Relaxed point defects in ScBiSe3 (Pnma)

Each is one defect in a periodic cell, named by the atoms that it adds and removes. Nearby atoms may have rearranged, and its site needn't be the most stable one. Unless it was free, the lattice is the bulk crystal's, which may come from another functional.

One Se vacancy (Bi12Sc12Se35, charge +2), relaxed in r2SCAN+rVV10:
59
Lattice="9.794 0 0 0 11.9327 0 0 0 13.6045" pbc="T T T"
Sc 1.723 0.748 0.382
Se 6.463 1.017 0.355
Se 6.468 4.944 0.366
Sc 1.723 5.209 0.376
Se 6.535 8.947 0.418
Sc 1.511 8.942 0.486
Se 0.127 6.94 1.571
Se 0.128 10.945 1.576
Bi 4.54 2.98 2.127
Bi 4.55 6.958 2.207
Bi 4.549 10.934 2.201
Se 2.732 1.024 2.864
Se 2.739 4.94 2.866
Se 2.809 8.948 2.908
Se 7.834 1.047 3.864
Se 7.831 4.93 3.868
Se 7.775 8.952 3.888
Bi 9.494 6.967 4.734
Bi 9.494 10.943 4.729
Bi 9.51 2.991 4.936
Se 4.971 2.983 5.202
Se 4.978 6.968 5.209
Se 4.981 10.93 5.206
Sc 6.444 0.987 6.222
Sc 6.441 4.978 6.225
Sc 6.471 8.949 6.267
Se 1.631 8.946 6.424
Se 1.615 0.991 6.459
Se 1.616 4.973 6.46
Se 8.162 6.947 7.185
Se 8.162 10.954 7.182
Sc 3.369 2.984 7.326
Se 8.123 2.984 7.264
Sc 3.353 6.973 7.327
Sc 3.353 10.922 7.322
Se 4.82 0.975 8.338
Se 4.819 4.99 8.343
Se 4.829 8.949 8.364
Bi 0.351 0.98 8.945
Bi 0.35 4.972 8.949
Bi 0.312 8.944 8.897
Se 2.085 2.978 9.732
Se 2.055 6.968 9.733
Se 2.058 10.922 9.728
Se 6.849 2.979 10.58
Se 7.011 6.91 10.699
Se 7.012 10.983 10.7
Bi 5.161 0.947 11.421
Bi 5.169 5.012 11.435
Bi 5.323 8.947 11.432
Se 9.665 8.95 12.034
Se 9.689 1.091 12.17
Se 9.68 4.871 12.167
Sc 8.002 2.977 12.897
Sc 8.241 6.952 13.142
Sc 8.243 10.941 13.145
Se 3.341 7.048 13.185
Se 3.335 10.841 13.179
Se 3.141 2.981 13.274

One Se vacancy (Bi12Sc12Se35, charge -2), relaxed in r2SCAN+rVV10:
59
Lattice="9.794 0 0 0 11.9327 0 0 0 13.6045" pbc="T T T"
Se 6.643 0.945 0.329
Se 6.623 8.925 0.322
Se 6.6 4.986 0.41
Sc 1.555 1.004 0.502
Sc 1.589 8.979 0.51
Sc 1.565 4.983 0.597
Se 0.061 7.032 1.52
Se 0.04 2.979 1.564
Se 0.123 10.985 1.558
Bi 4.647 11.226 2.062
Bi 4.423 7.002 2.238
Bi 3.752 2.275 2.469
Se 2.832 9.13 2.892
Se 2.652 5.144 3.025
Se 7.729 0.993 3.912
Se 7.754 4.982 3.888
Se 7.741 8.948 3.872
Bi 9.51 2.987 4.6
Bi 9.556 6.948 4.568
Bi 9.467 10.936 4.668
Se 4.998 6.962 5.234
Se 4.988 10.972 5.208
Se 4.981 2.976 5.276
Sc 6.425 1.014 6.323
Sc 6.438 4.964 6.298
Sc 6.438 8.962 6.27
Se 1.643 0.993 6.381
Se 1.608 4.961 6.427
Se 1.632 8.941 6.391
Se 8.185 2.986 7.15
Se 8.198 6.968 7.121
Se 8.168 10.932 7.168
Sc 3.365 2.985 7.325
Sc 3.356 6.951 7.304
Sc 3.363 10.935 7.279
Se 4.803 8.945 8.346
Se 4.788 0.975 8.397
Se 4.8 4.983 8.374
Bi 0.332 0.993 8.913
Bi 0.28 4.963 8.892
Bi 0.294 8.928 8.869
Se 2.046 2.988 9.699
Se 2.034 6.951 9.674
Se 2.049 10.918 9.661
Se 6.945 6.918 10.644
Se 6.978 10.927 10.644
Se 6.946 2.989 10.691
Bi 5.252 0.979 11.572
Bi 5.282 8.946 11.559
Bi 5.262 4.958 11.651
Se 9.779 1.024 12.002
Se 9.793 4.959 12.038
Se 9.791 8.946 11.991
Sc 8.27 6.938 13.024
Sc 8.309 10.916 13.019
Sc 8.271 3.013 13.061
Se 3.268 6.957 13.234
Se 3.316 10.967 13.188
Se 3.298 2.923 13.364

One Se vacancy (Bi12Sc12Se35, charge -1, atomic moments summing to 0.7 μB), relaxed in r2SCAN+rVV10:
59
Lattice="9.794 0 0 0 11.9327 0 0 0 13.6045" pbc="T T T"
Sc 1.599 0.997 0.447
Se 6.546 0.982 0.392
Se 6.586 4.996 0.403
Se 6.586 8.928 0.369
Sc 1.563 4.981 0.52
Sc 1.562 8.95 0.515
Se 0.155 2.927 1.592
Se 0.089 6.971 1.553
Se 0.159 11.002 1.581
Bi 4.431 11.16 2.116
Bi 4.244 2.699 2.196
Bi 4.498 6.984 2.184
Se 2.767 4.988 2.929
Se 2.797 9.015 2.913
Se 7.734 0.994 3.904
Se 7.741 4.972 3.886
Se 7.737 8.952 3.877
Bi 9.495 6.963 4.645
Bi 9.471 2.993 4.691
Bi 9.465 10.935 4.69
Se 4.959 2.956 5.222
Se 4.973 6.958 5.221
Se 4.966 10.959 5.213
Sc 6.418 0.992 6.293
Sc 6.417 4.961 6.276
Sc 6.421 8.957 6.27
Se 1.633 0.991 6.387
Se 1.613 4.969 6.425
Se 1.623 8.941 6.415
Se 8.162 6.959 7.147
Se 8.144 2.987 7.182
Se 8.147 10.928 7.178
Sc 3.356 2.98 7.313
Sc 3.357 6.954 7.321
Sc 3.36 10.935 7.302
Se 4.798 0.989 8.388
Se 4.803 4.965 8.368
Se 4.805 8.949 8.362
Bi 0.316 0.986 8.911
Bi 0.283 4.968 8.9
Bi 0.294 8.932 8.889
Se 2.033 2.982 9.689
Se 2.032 6.951 9.694
Se 2.038 10.925 9.681
Se 6.983 2.976 10.722
Se 6.986 6.944 10.655
Se 6.99 10.939 10.699
Bi 5.246 0.986 11.539
Bi 5.283 4.968 11.59
Bi 5.289 8.939 11.551
Se 9.748 1.006 12.034
Se 9.741 4.95 12.035
Se 9.751 8.969 12.027
Sc 8.268 3.002 13.125
Sc 8.264 6.957 13.06
Sc 8.274 10.917 13.103
Se 3.275 2.98 13.177
Se 3.276 6.963 13.225
Se 3.289 10.939 13.172

One Sc vacancy (Bi12Sc11Se36, charge -3), relaxed in r2SCAN+rVV10:
59
Lattice="9.794 0 0 0 11.9327 0 0 0 13.6045" pbc="T T T"
Se 6.572 0.994 0.412
Se 6.615 5.021 0.392
Se 6.621 8.902 0.397
Sc 1.547 4.924 0.57
Sc 1.556 8.991 0.559
Se 0.094 3.01 1.605
Se 0.105 6.957 1.573
Se 0.096 10.896 1.606
Bi 4.547 2.925 2.01
Bi 4.545 10.999 2
Bi 4.627 6.961 2.103
Se 2.79 0.993 2.628
Se 2.892 4.966 2.93
Se 2.894 8.958 2.919
Se 7.703 0.997 3.917
Se 7.676 4.997 3.94
Se 7.679 8.935 3.943
Bi 9.491 2.998 4.499
Bi 9.496 10.939 4.508
Bi 9.451 6.969 4.679
Se 5.001 2.957 5.246
Se 5.002 10.964 5.24
Se 5.003 6.962 5.267
Se 1.601 0.993 6.384
Sc 6.45 0.996 6.369
Sc 6.414 4.932 6.365
Se 1.595 4.981 6.406
Se 1.594 8.938 6.403
Sc 6.413 8.995 6.367
Se 8.168 2.994 7.18
Se 8.162 6.964 7.197
Se 8.173 10.934 7.178
Sc 3.3 2.935 7.258
Sc 3.343 6.96 7.313
Sc 3.302 10.983 7.253
Se 4.761 0.993 8.405
Se 4.736 4.949 8.395
Se 4.736 8.974 8.394
Bi 0.262 4.957 8.898
Bi 0.26 8.954 8.9
Bi 0.208 0.99 9.113
Se 2.023 2.979 9.669
Se 2.006 6.959 9.685
Se 2.02 10.938 9.664
Se 7.053 6.953 10.673
Se 6.906 2.988 10.766
Se 6.908 10.93 10.768
Bi 5.168 0.989 11.604
Bi 5.205 4.978 11.619
Bi 5.212 8.933 11.622
Se 9.751 1 12.013
Se 0.001 4.944 12.031
Se 9.788 8.983 12.026
Sc 8.316 6.962 13.026
Sc 8.359 2.961 13.098
Se 3.37 3.117 13.121
Se 3.368 10.801 13.106
Sc 8.365 10.973 13.1
Se 3.273 6.958 13.276

One Sc vacancy (Bi12Sc11Se36, charge -2, atomic moments summing to 0.6 μB), relaxed in r2SCAN+rVV10:
59
Lattice="9.794 0 0 0 11.9327 0 0 0 13.6045" pbc="T T T"
Se 6.573 0.997 0.422
Se 6.619 4.987 0.409
Se 6.616 8.929 0.418
Sc 1.6 4.964 0.521
Sc 1.58 8.963 0.534
Se 0.15 3.027 1.615
Se 0.119 6.955 1.582
Se 0.154 10.893 1.623
Bi 4.477 11.006 1.948
Bi 4.489 2.934 1.973
Bi 4.659 6.967 2.115
Se 2.656 1.013 2.624
Se 2.9 4.989 2.905
Se 2.905 8.944 2.903
Se 7.719 0.996 3.916
Se 7.709 4.969 3.922
Se 7.696 8.944 3.93
Bi 9.496 2.977 4.597
Bi 9.492 10.942 4.578
Bi 9.445 6.964 4.703
Se 4.968 2.951 5.226
Se 4.965 10.973 5.225
Se 4.997 6.961 5.254
Sc 6.426 0.993 6.345
Sc 6.4 4.927 6.334
Sc 6.398 9 6.337
Se 1.588 0.991 6.423
Se 1.599 4.978 6.408
Se 1.596 8.937 6.407
Se 8.147 2.986 7.185
Se 8.131 6.96 7.195
Se 8.149 10.939 7.183
Sc 3.314 2.946 7.284
Sc 3.341 6.96 7.319
Sc 3.313 10.97 7.28
Se 4.767 0.991 8.408
Se 4.751 4.953 8.393
Se 4.748 8.968 8.395
Bi 0.262 4.958 8.894
Bi 0.257 8.95 8.893
Bi 0.216 0.989 9.077
Se 2.017 2.98 9.679
Se 2.001 6.957 9.683
Se 2.009 10.933 9.674
Se 7.053 6.956 10.697
Se 6.94 2.989 10.764
Se 6.958 10.932 10.775
Bi 5.216 0.987 11.578
Bi 5.227 4.971 11.606
Bi 5.237 8.947 11.609
Se 9.731 0.993 12.023
Se 9.784 4.952 12.04
Se 9.771 8.968 12.041
Sc 8.362 2.949 13.109
Se 3.341 3.103 13.091
Sc 8.31 6.96 13.058
Se 3.335 10.819 13.074
Sc 8.373 10.975 13.133
Se 3.318 6.968 13.255

One Bi vacancy (Bi11Sc12Se36, charge -3), relaxed in r2SCAN+rVV10:
59
Lattice="9.794 0 0 0 11.9327 0 0 0 13.6045" pbc="T T T"
Se 6.501 4.979 0.443
Se 6.477 8.949 0.396
Se 6.504 0.985 0.467
Sc 1.551 1.061 0.529
Sc 1.544 4.9 0.525
Sc 1.433 8.949 0.471
Se 9.778 6.964 1.487
Se 9.788 10.932 1.494
Se 9.781 2.976 1.556
Bi 4.335 6.787 2.263
Bi 4.346 11.113 2.258
Se 2.723 8.948 2.906
Se 2.581 0.983 2.998
Se 2.542 5.005 3.013
Se 7.856 0.994 3.918
Se 7.855 4.966 3.908
Se 7.881 8.948 3.895
Bi 9.696 6.918 4.489
Bi 9.676 10.97 4.522
Bi 9.621 2.983 4.6
Se 5.095 2.984 5.179
Se 5.106 6.966 5.221
Se 5.11 10.93 5.218
Sc 6.509 1.042 6.299
Sc 6.516 4.932 6.298
Sc 6.602 8.948 6.286
Se 1.719 0.987 6.426
Se 1.719 4.969 6.422
Se 1.737 8.944 6.388
Se 8.306 6.943 7.123
Se 8.303 10.952 7.13
Se 8.288 2.982 7.173
Sc 3.492 2.977 7.267
Sc 3.455 6.953 7.302
Sc 3.457 10.938 7.299
Se 4.911 8.946 8.325
Se 4.885 0.979 8.365
Se 4.885 4.981 8.365
Bi 0.349 8.946 8.819
Bi 0.381 0.991 8.888
Bi 0.379 4.968 8.875
Se 2.121 2.98 9.658
Se 2.106 6.972 9.679
Se 2.108 10.92 9.679
Se 6.804 6.932 10.705
Se 6.807 10.958 10.712
Se 6.786 2.977 10.765
Bi 5.163 8.946 11.591
Bi 5.073 4.934 11.723
Bi 5.079 1.025 11.75
Se 9.654 1.008 12.012
Se 9.655 4.959 12.012
Se 9.648 8.949 11.964
Sc 8.146 6.942 13.026
Sc 8.155 10.955 13.031
Sc 8.172 2.986 13.073
Se 3.227 2.984 13.254
Se 3.176 6.944 13.254
Se 3.178 10.948 13.252

One interstitial Se atom (Bi12Sc12Se37, charge -2), loosely relaxed in r2SCAN+rVV10:
61
Lattice="9.794 0 0 0 11.9327 0 0 0 13.6045" pbc="T T T"
Se 6.61 1.01 0.28
Se 6.713 4.976 0.284
Se 6.619 8.943 0.284
Sc 1.682 1.01 0.524
Sc 1.67 4.978 0.498
Sc 1.686 8.944 0.535
Se 0.172 10.943 1.548
Se 0.215 2.985 1.574
Se 0.218 6.963 1.582
Bi 4.775 3.043 2.002
Bi 4.783 6.91 2.013
Bi 4.778 10.946 2.009
Se 3.106 1.06 2.827
Se 2.982 4.981 2.837
Se 3.107 8.904 2.843
Se 7.442 1.297 3.803
Se 7.521 8.689 3.819
Se 7.648 4.992 3.901
Se 1.931 10.9 4.485
Bi 9.044 10.966 4.491
Bi 9.359 2.995 4.696
Bi 9.389 6.955 4.752
Se 5.093 10.948 5.155
Se 4.806 3.022 5.301
Se 4.821 6.942 5.3
Sc 6.346 1.036 6.304
Sc 6.292 4.971 6.291
Sc 6.347 8.924 6.3
Se 1.557 4.969 6.451
Se 1.373 1.201 6.569
Se 1.387 8.698 6.613
Sc 3.019 10.908 6.924
Se 8.051 3.027 7.18
Se 8.044 6.928 7.193
Se 8.048 10.95 7.203
Sc 3.24 2.967 7.402
Sc 3.262 6.951 7.421
Se 4.628 0.888 8.323
Se 4.647 9.043 8.327
Se 4.738 4.956 8.463
Bi 0.262 4.963 8.915
Bi 0.135 1.024 8.991
Bi 0.154 8.892 9.032
Se 1.919 10.934 9.518
Se 1.947 2.991 9.789
Se 1.966 6.931 9.809
Se 7.08 2.953 10.637
Se 7.073 6.981 10.646
Se 7.064 10.934 10.644
Bi 5.298 0.99 11.348
Bi 5.331 4.969 11.448
Bi 5.296 8.945 11.364
Se 0.011 4.977 12.047
Se 0.044 0.972 12.077
Se 0.05 8.977 12.086
Se 3.405 3.013 13.143
Sc 8.385 2.973 13.078
Sc 8.389 6.972 13.093
Sc 8.348 10.941 13.085
Se 3.42 6.941 13.155
Se 3.368 10.939 13.162

One interstitial Se atom (Bi12Sc12Se37, charge -1, atomic moments summing to 0.7 μB), loosely relaxed in r2SCAN+rVV10:
61
Lattice="9.794 0 0 0 11.9327 0 0 0 13.6045" pbc="T T T"
Se 6.602 1.007 0.295
Se 6.676 4.986 0.313
Se 6.607 8.952 0.303
Sc 1.663 1.004 0.508
Sc 1.661 4.981 0.5
Sc 1.652 8.958 0.524
Se 0.206 2.984 1.569
Se 0.207 6.968 1.582
Se 0.157 10.95 1.557
Bi 4.771 3.054 2.014
Bi 4.769 6.903 2.041
Bi 4.772 10.967 2.015
Se 3.084 1.079 2.815
Se 3.076 8.925 2.838
Se 2.978 4.979 2.85
Se 7.463 1.267 3.81
Se 7.524 8.699 3.821
Se 7.635 4.99 3.891
Se 2.018 10.913 4.528
Bi 9.013 10.95 4.521
Bi 9.361 3.01 4.686
Bi 9.393 6.939 4.739
Se 5.125 10.944 5.166
Se 4.83 3.016 5.277
Se 4.83 6.942 5.287
Sc 6.358 1.04 6.314
Sc 6.301 4.971 6.29
Sc 6.357 8.909 6.311
Se 1.557 4.962 6.434
Se 1.415 1.172 6.492
Se 1.413 8.707 6.568
Sc 3.102 10.898 6.992
Se 8.062 3.024 7.175
Se 8.054 6.924 7.19
Se 8.047 10.943 7.219
Sc 3.261 2.973 7.368
Sc 3.268 6.942 7.403
Se 4.641 0.902 8.331
Se 4.664 9.019 8.341
Se 4.735 4.951 8.452
Bi 0.252 4.963 8.9
Bi 0.152 0.991 8.969
Bi 0.166 8.903 9.017
Se 1.941 10.928 9.532
Se 1.943 2.97 9.736
Se 1.962 6.934 9.784
Se 7.058 2.972 10.654
Se 7.06 6.978 10.659
Se 7.055 10.936 10.65
Bi 5.292 0.992 11.371
Bi 5.312 4.977 11.448
Bi 5.293 8.951 11.386
Se 0.025 0.981 12.05
Se 0.001 4.976 12.052
Se 0.03 8.973 12.065
Sc 8.369 2.979 13.083
Sc 8.375 6.972 13.097
Sc 8.335 10.944 13.083
Se 3.396 3.005 13.156
Se 3.405 6.962 13.183
Se 3.362 10.94 13.169

One interstitial Sc atom (Bi12Sc13Se36, charge +3), loosely relaxed in r2SCAN+rVV10:
61
Lattice="9.794 0 0 0 11.9327 0 0 0 13.6045" pbc="T T T"
Se 6.596 0.883 0.393
Sc 1.553 1.097 0.435
Se 6.475 4.973 0.416
Sc 1.555 8.847 0.442
Se 6.595 9.06 0.396
Sc 1.542 4.972 0.471
Se 0.055 10.938 1.446
Se 0.083 3.002 1.568
Se 0.085 6.939 1.571
Bi 4.556 2.978 2.128
Bi 4.569 6.976 2.112
Bi 4.232 10.944 2.163
Sc 7.436 10.934 2.217
Se 2.679 1.057 2.926
Se 2.861 4.979 2.878
Se 2.693 8.888 2.928
Se 7.811 4.975 3.906
Se 7.816 0.958 3.985
Se 7.832 8.991 3.987
Bi 9.585 3.058 4.733
Bi 9.591 6.887 4.749
Bi 9.66 10.946 5.056
Se 5.003 2.975 5.219
Se 5.008 6.971 5.214
Se 4.974 10.937 5.258
Sc 6.411 1.002 6.327
Sc 6.47 4.972 6.275
Sc 6.411 8.945 6.321
Se 1.651 0.997 6.436
Se 1.587 4.968 6.386
Se 1.646 8.948 6.438
Se 8.185 2.963 7.156
Se 8.184 6.983 7.162
Sc 3.372 3.025 7.3
Sc 3.371 6.915 7.29
Sc 3.338 10.941 7.349
Se 8.139 10.941 7.291
Se 4.772 1.024 8.41
Se 4.824 4.974 8.363
Se 4.773 8.917 8.404
Bi 0.335 1.026 8.938
Bi 0.33 8.912 8.945
Bi 0.275 4.97 8.954
Se 2.069 3.024 9.681
Se 2.071 6.919 9.674
Se 2.049 10.936 9.726
Se 6.923 10.935 10.529
Se 6.926 2.973 10.732
Se 6.931 6.971 10.736
Bi 5.191 0.977 11.377
Bi 5.184 8.964 11.355
Bi 5.184 4.973 11.496
Se 9.724 1.09 11.972
Se 9.664 4.974 12.015
Se 9.731 8.857 11.972
Sc 8.357 10.939 12.75
Sc 8.224 3.014 13.128
Sc 8.232 6.936 13.133
Se 3.303 2.98 13.199
Se 3.299 6.965 13.198
Se 3.186 10.939 13.22

One interstitial Sc atom (Bi12Sc13Se36, charge +2, atomic moments summing to 0.7 μB), loosely relaxed in r2SCAN+rVV10:
61
Lattice="9.794 0 0 0 11.9327 0 0 0 13.6045" pbc="T T T"
Se 6.55 0.944 0.384
Sc 1.552 1.078 0.435
Se 6.482 4.965 0.397
Sc 1.552 8.864 0.436
Se 6.548 8.995 0.396
Sc 1.534 4.977 0.491
Se 0.143 10.935 1.484
Se 0.065 2.991 1.561
Se 0.07 6.955 1.567
Bi 4.564 2.989 2.122
Bi 4.585 6.969 2.093
Sc 7.448 10.944 2.114
Bi 4.258 10.952 2.186
Se 2.692 1.072 2.926
Se 2.851 4.979 2.892
Se 2.715 8.886 2.917
Se 7.786 4.975 3.89
Se 7.789 0.924 3.988
Se 7.817 9.018 3.994
Bi 9.561 3.036 4.662
Bi 9.562 6.903 4.708
Bi 9.636 10.944 5.048
Se 5.002 2.97 5.225
Se 5.016 6.973 5.217
Se 4.972 10.937 5.279
Sc 6.418 1.006 6.34
Sc 6.474 4.967 6.278
Sc 6.418 8.944 6.332
Se 1.647 1 6.438
Se 1.606 4.971 6.4
Se 1.642 8.943 6.431
Se 8.196 2.968 7.141
Se 8.188 6.976 7.159
Sc 3.366 3.022 7.302
Sc 3.369 6.916 7.286
Sc 3.325 10.938 7.344
Se 8.141 10.941 7.314
Se 4.772 1.014 8.411
Se 4.829 4.972 8.363
Se 4.773 8.925 8.408
Bi 0.298 4.972 8.938
Bi 0.333 1.029 8.953
Bi 0.327 8.911 8.961
Se 2.079 3.02 9.691
Se 2.086 6.926 9.68
Se 2.046 10.937 9.729
Se 6.938 10.937 10.587
Se 6.92 2.977 10.71
Se 6.93 6.967 10.718
Bi 5.189 0.974 11.382
Bi 5.191 8.969 11.364
Bi 5.181 4.974 11.488
Se 9.726 1.08 11.967
Se 9.674 4.972 12.021
Se 9.721 8.863 11.967
Sc 8.361 10.936 12.869
Sc 8.228 3.002 13.099
Sc 8.225 6.938 13.116
Se 3.292 2.994 13.21
Se 3.293 6.954 13.202
Se 3.211 10.942 13.225

One interstitial Bi atom (Bi13Sc12Se36, charge +5), loosely relaxed in r2SCAN+rVV10:
61
Lattice="9.794 0 0 0 11.9327 0 0 0 13.6045" pbc="T T T"
Se 6.531 0.989 0.375
Se 6.546 4.987 0.37
Bi 4.58 9.061 0.41
Sc 1.696 1.048 0.562
Sc 1.696 4.929 0.579
Sc 1.335 8.94 0.578
Se 0.162 6.857 1.619
Se 0.18 11.047 1.62
Se 0.219 2.983 1.685
Bi 4.733 2.991 2.055
Bi 4.86 6.739 2.836
Se 3.098 8.988 2.822
Bi 4.952 11.214 2.924
Se 2.97 1.053 2.963
Se 2.941 4.909 2.985
Se 7.607 8.949 3.803
Se 7.55 0.981 3.937
Se 7.565 4.968 3.911
Bi 9.358 6.922 4.637
Bi 9.365 10.962 4.628
Bi 9.326 2.988 4.714
Se 4.908 2.961 5.288
Se 4.884 6.985 5.471
Se 4.873 10.895 5.531
Se 1.55 8.944 6.318
Sc 6.572 8.937 6.276
Se 1.465 1.001 6.382
Sc 6.35 1.071 6.428
Sc 6.345 4.878 6.386
Se 1.455 4.95 6.372
Se 8.084 6.922 7.145
Se 8.099 10.954 7.145
Se 8.055 2.985 7.247
Sc 3.203 2.982 7.311
Sc 3.036 6.859 7.43
Sc 3.01 11.028 7.463
Se 4.686 8.947 8.237
Se 4.62 0.979 8.442
Se 4.633 4.982 8.419
Bi 0.086 8.924 8.638
Bi 0.152 1.023 8.891
Bi 0.174 4.929 8.907
Se 1.942 2.968 9.66
Se 1.782 7.016 9.737
Se 1.74 10.859 9.747
Se 7.205 6.781 10.535
Se 7.184 11.121 10.554
Se 7.039 2.987 10.714
Bi 5.556 8.939 10.785
Bi 5.272 1.017 11.379
Bi 5.293 4.962 11.391
Se 0.129 1.164 12.058
Se 0.15 4.791 12.057
Se 9.454 8.95 12.119
Se 3.031 10.845 12.832
Se 3.121 7.095 12.959
Sc 8.413 6.55 13.058
Sc 8.392 11.347 13.084
Se 3.398 3.002 13.223
Sc 8.302 2.986 13.197
Se 7.458 8.941 13.551

One interstitial Bi atom (Bi13Sc12Se36, charge +3), loosely relaxed in r2SCAN+rVV10:
61
Lattice="9.794 0 0 0 11.9327 0 0 0 13.6045" pbc="T T T"
Se 6.462 0.954 0.331
Se 6.466 8.987 0.346
Sc 1.474 1.155 0.432
Se 6.427 4.971 0.417
Sc 1.478 8.781 0.433
Sc 1.485 4.968 0.495
Se 0.05 10.937 1.447
Se 9.777 3.01 1.552
Se 9.784 6.92 1.556
Bi 4.065 10.933 2.019
Bi 4.511 2.972 2.147
Bi 4.507 6.969 2.134
Bi 7.303 10.956 2.355
Se 2.617 1.073 2.93
Se 2.8 4.968 2.919
Se 2.612 8.865 2.933
Se 7.941 4.976 3.95
Se 8.006 1.061 4.119
Se 8.018 8.908 4.113
Bi 9.759 3.107 4.799
Bi 9.749 6.855 4.814
Se 5.088 2.981 5.228
Se 5.091 6.97 5.222
Se 5.112 10.943 5.22
Bi 9.775 10.948 5.156
Sc 6.512 1.01 6.346
Sc 6.57 4.976 6.281
Sc 6.511 8.942 6.334
Se 1.749 1.005 6.457
Se 1.704 4.976 6.473
Se 1.744 8.948 6.462
Se 8.304 2.987 7.197
Se 8.298 6.97 7.205
Sc 3.464 3.035 7.314
Sc 3.467 6.919 7.307
Sc 3.442 10.939 7.312
Se 8.221 10.944 7.374
Se 4.85 1.016 8.391
Se 4.919 4.977 8.363
Se 4.859 8.93 8.388
Bi 0.421 1.035 8.976
Bi 0.362 4.974 9.038
Bi 0.415 8.913 8.987
Se 2.171 3.017 9.727
Se 2.172 6.936 9.72
Se 2.146 10.941 9.721
Se 6.854 10.934 10.56
Se 6.861 2.974 10.715
Se 6.881 6.95 10.714
Bi 5.097 0.984 11.317
Bi 5.121 8.936 11.317
Bi 5.129 4.966 11.496
Se 9.649 1.066 11.951
Se 9.622 4.971 12.009
Se 9.646 8.878 11.955
Sc 8.266 10.939 12.797
Sc 8.155 3.008 13.102
Sc 8.156 6.929 13.111
Se 2.997 10.931 13.132
Se 3.25 2.996 13.228
Se 3.24 6.938 13.223

One interstitial Bi atom (Bi13Sc12Se36, charge +4, atomic moments summing to 0.7 μB), relaxed in r2SCAN+rVV10:
61
Lattice="9.794 0 0 0 11.9327 0 0 0 13.6045" pbc="T T T"
Se 7.223 8.927 0.157
Se 6.54 0.958 0.375
Se 6.565 5.004 0.371
Bi 4.522 9.135 0.446
Sc 1.649 1.021 0.524
Sc 1.315 8.94 0.498
Sc 1.663 4.96 0.552
Se 0.145 6.884 1.605
Se 0.163 11.022 1.604
Se 0.204 2.987 1.657
Bi 4.734 3 2.015
Bi 4.777 6.791 2.79
Se 2.951 1.068 2.932
Se 2.979 8.996 2.899
Bi 4.885 11.181 2.916
Se 2.92 4.905 2.963
Se 7.642 8.944 3.843
Se 7.567 0.961 3.94
Se 7.587 4.976 3.911
Bi 9.329 2.984 4.684
Bi 9.387 6.925 4.663
Bi 9.391 10.948 4.655
Se 4.927 2.953 5.28
Se 4.918 6.982 5.442
Se 4.907 10.889 5.529
Sc 6.597 8.926 6.307
Se 1.483 1.012 6.373
Sc 6.375 1.069 6.431
Se 1.478 4.939 6.374
Sc 6.365 4.876 6.378
Se 1.539 8.934 6.354
Se 8.079 2.986 7.241
Se 8.11 6.911 7.166
Se 8.125 10.949 7.169
Sc 3.233 2.978 7.311
Sc 3.073 6.859 7.395
Sc 3.028 11.03 7.425
Se 4.692 8.95 8.24
Se 4.64 0.972 8.434
Se 4.659 4.979 8.408
Bi 0.132 8.915 8.763
Bi 0.179 1.022 8.894
Bi 0.21 4.925 8.928
Se 1.97 2.961 9.672
Se 1.859 6.983 9.725
Se 1.797 10.888 9.725
Se 7.187 6.808 10.539
Se 7.16 11.086 10.56
Se 7.021 2.99 10.713
Bi 5.532 8.933 10.816
Bi 5.269 1.01 11.43
Bi 5.292 4.968 11.439
Se 0.064 1.129 12.041
Se 9.618 8.946 12.009
Se 0.098 4.825 12.051
Se 3.01 10.931 12.774
Sc 8.399 6.693 13.023
Se 3.17 7.061 12.992
Sc 8.376 11.19 13.047
Se 3.379 3.007 13.203
Sc 8.285 2.98 13.175

One interstitial Bi atom (Bi13Sc12Se36, charge +2, atomic moments summing to 0.7 μB), loosely relaxed in r2SCAN+rVV10:
61
Lattice="9.794 0 0 0 11.9327 0 0 0 13.6045" pbc="T T T"
Se 6.499 1.007 0.279
Se 6.501 8.936 0.307
Se 6.467 4.967 0.395
Sc 1.515 1.073 0.471
Sc 1.499 4.965 0.474
Sc 1.508 8.859 0.48
Se 9.789 3.02 1.534
Se 9.789 6.901 1.533
Se 0.125 10.939 1.521
Bi 4.55 2.969 2.101
Bi 4.537 6.956 2.105
Bi 7.058 10.97 2.228
Bi 3.916 10.92 2.412
Se 2.849 4.957 2.88
Se 2.559 1.278 2.998
Se 2.542 8.635 3.013
Se 7.901 4.982 3.929
Se 7.95 1.039 4.068
Se 7.959 8.934 4.06
Bi 9.714 3.091 4.728
Bi 9.708 6.884 4.744
Bi 9.72 10.949 5.03
Se 5.097 2.982 5.227
Se 5.101 6.971 5.224
Se 5.072 10.945 5.286
Sc 6.566 4.976 6.287
Sc 6.519 8.933 6.345
Sc 6.522 1.03 6.355
Se 1.707 4.98 6.417
Se 1.721 1.003 6.461
Se 1.714 8.954 6.465
Se 8.305 2.989 7.183
Se 8.298 6.972 7.19
Sc 3.453 3.028 7.296
Sc 3.459 6.931 7.297
Sc 3.395 10.939 7.347
Se 8.228 10.948 7.317
Se 4.847 1.012 8.386
Se 4.903 4.977 8.355
Se 4.855 8.939 8.389
Bi 0.405 1.025 8.972
Bi 0.368 4.973 8.968
Bi 0.399 8.927 8.979
Se 2.159 3.014 9.7
Se 2.157 6.94 9.697
Se 2.132 10.942 9.75
Se 6.904 10.933 10.622
Se 6.868 2.967 10.704
Se 6.874 6.96 10.706
Bi 5.106 0.963 11.329
Bi 5.126 8.964 11.357
Bi 5.146 4.963 11.517
Se 9.711 1.046 11.969
Se 9.662 4.97 11.966
Se 9.704 8.892 11.975
Sc 8.337 10.938 12.895
Sc 8.218 3.004 13.064
Sc 8.212 6.935 13.07
Se 3.259 2.981 13.212
Se 3.249 6.952 13.214
Se 3.168 10.93 13.286
